Relaxed structures: WSi2N4 on WTeSe

In the stack, the two sheets are strained by up to about 3% to share a cell.

The stack (N16Se3Si8Te3W7), relaxed in r2SCAN+rVV10:
37
Lattice="5.8574 0 0 -2.9287 5.0727 0 0 0 27.8535" pbc="T T F"
Te 1.952 0.001 6.983
Te 4.881 1.691 6.983
Te 1.953 3.382 6.983
W 0 0 8.858
W 2.928 1.691 8.859
W 0.001 3.382 8.855
Se -0.974 1.696 10.486
Se 1.949 3.382 10.489
Se -0.975 5.068 10.488
N 1.774 1.018 13.907
N 4.703 1.012 13.91
N 0.31 3.551 13.902
N 3.241 3.551 13.905
Si 0.31 1.861 14.383
Si 3.24 1.861 14.384
Si -1.153 4.398 14.381
Si 1.775 4.395 14.382
N 0.309 1.861 16.122
N 3.238 1.861 16.122
N -1.155 4.398 16.12
N 1.774 4.396 16.121
W 0.309 0.17 17.368
W 3.238 0.17 17.368
W -1.155 2.707 17.369
W 1.773 2.706 17.369
N 0.309 1.861 18.617
N 3.238 1.861 18.617
N -1.155 4.397 18.616
N 1.774 4.397 18.616
Si 0.31 1.861 20.353
Si 3.239 1.861 20.353
Si -1.154 4.397 20.353
Si 1.775 4.397 20.353
N 1.775 1.015 20.835
N 4.703 1.015 20.835
N 0.31 3.552 20.835
N 3.239 3.552 20.835
